Relaxed surfaces of MoMg3O6 (R3)

Miller indices refer to the conventional cell with roughly a = 5.1 Å, c = 13.9 Å. A slab's termination, or an adsorbate's site, needn't be the most stable one. Unless it was free, the lattice is the bulk crystal's, which may come from another functional.

A (0001) slab (9 Mg, 3 Mo and 18 O atoms), relaxed in r2SCAN with the first 10 atoms held:
30
Lattice="5.1254 0 0 -2.5627 4.4387 0 0 0 27.7636" pbc="T T F"
Mg 0 2.959 11.89
O -0.72 1.309 12.767
O 1.789 3.16 12.767
O -1.069 4.408 12.767
Mg 2.563 1.48 13.505
Mo 0 0 14.082
O 3.502 0.151 14.982
O 0.942 1.33 14.982
O 3.244 2.958 14.982
Mg 0 2.959 15.873
Mg 0 0 7.818
O 1.841 0.125 8.179
O 4.097 1.532 8.179
O 1.751 2.782 8.179
Mg 0 2.959 9.075
Mo 2.563 1.48 9.326
O 3.268 0.019 10.369
O 0.945 1.599 10.369
O 3.475 2.82 10.369
Mg 0 0 11.244
Mg 2.563 1.48 16.273
O -0.901 1.682 17.428
O 1.557 2.817 17.428
O -0.656 4.378 17.428
Mg 0 0 18.157
Mg 2.563 1.48 18.831
Mo 0 2.959 18.84
O 0.723 1.492 19.555
O -1.632 3.067 19.555
O 0.909 4.319 19.555

A (10-17) slab (18 Mg, 6 Mo and 36 O atoms), relaxed in r2SCAN with the first 24 atoms held:
60
Lattice="5.1254 0 0 -2.5627 11.3327 0 0 0 26.166" pbc="T T F"
O 1.842 2.367 11.125
Mg 2.563 10.234 11.22
Mg 2.563 0.504 11.257
O -1.623 8.382 11.372
O 4.057 3.592 11.669
O 0.681 9.873 12.035
O 1.789 4.732 12.175
Mg 2.563 6.568 12.183
Mo 0 8.154 12.256
O 0.942 0.028 12.695
O -0.72 6.424 12.927
Mg 2.563 2.958 13.021
Mg 0 4.56 13.058
O 3.502 1.106 13.174
O 1.494 7.649 13.471
O 0.681 2.597 13.836
O -0.774 8.789 13.977
Mg 0 10.624 13.985
Mo 0 0.878 14.058
O 3.505 4.085 14.497
O 1.842 10.481 14.729
Mg 0 7.014 14.823
Mg 2.563 8.617 14.86
O 0.94 5.162 14.976
O -1.457 10.309 7.285
O 3.619 0.044 7.673
O 0.802 1.566 8.411
Mo -2.43 11.185 8.415
Mg 0.088 9.575 8.528
O -0.526 7.74 8.602
Mg 2.729 1.396 8.781
O 3.432 3.225 9.122
O 1.945 9.539 9.319
Mg -0.014 6.162 9.531
Mg 2.899 7.857 9.483
O 0.954 4.428 9.625
O -0.982 10.85 9.852
O 4.207 0.729 10.239
Mg 0.011 2.522 10.215
O 3.228 5.875 10.195
Mo 2.569 4.131 10.433
O 0.95 7.308 10.936
O 1.473 0.355 15.287
Mg -0.006 3.394 15.712
O 3.295 6.668 15.715
O 4.425 1.515 15.889
Mo 2.556 4.876 15.974
O 0.955 8.213 16.257
Mg 2.594 1.38 16.488
O 1.816 3.189 16.514
Mg 2.432 11 16.565
O -1.701 9.374 17.016
O 4.088 4.407 17.061
O 0.515 10.859 17.442
O 1.786 5.739 17.579
Mg 2.592 7.552 17.571
Mo 0.12 9.028 17.639
Mg -0.055 5.721 17.999
O -0.775 7.46 18.375
O 1.342 8.751 18.862

A (10-14) slab (12 Mg, 4 Mo and 24 O atoms), relaxed in r2SCAN with the first 18 atoms held:
40
Lattice="5.1254 0 0 0 7.4958 0 0 0 25.3365" pbc="T T F"
O 4.352 0.264 10.64
O 0.94 4 10.738
Mg 0 5.834 11.035
Mg 0 2.044 11.089
Mo 2.563 3.567 11.541
Mg 2.563 7.381 11.456
O 3.244 5.289 11.739
O 1.842 1.726 11.776
O 4.057 2.784 12.599
O 0.942 6.574 12.738
O 1.789 3.769 13.364
O 3.502 0.009 13.462
Mg 2.563 1.843 13.759
Mg 2.563 5.549 13.813
Mg 0 3.39 14.18
Mo 0 7.071 14.265
O 0.681 1.298 14.463
O 4.405 5.231 14.5
O 1.024 7.09 7.412
O 1.914 4.08 7.926
O 3.547 0.663 7.995
Mg 2.44 2.284 8.384
Mg 2.464 5.896 8.358
Mo 5.088 0.059 8.72
Mg 0.198 3.94 8.787
O 0.63 1.842 9.046
O 4.375 5.697 8.969
O 1.488 6.725 9.928
O 3.484 3.105 10.04
O 3.566 2.58 15.437
O 1.473 6.251 15.356
O 4.444 7.257 16.259
Mg 5.022 5.252 16.408
O 0.879 3.512 16.507
Mg 0.057 1.595 16.636
Mg 2.606 6.95 16.758
Mo 2.708 3.015 16.968
O 1.869 1.253 17.218
O 3.11 4.845 17.19
O 3.908 2.459 18.12
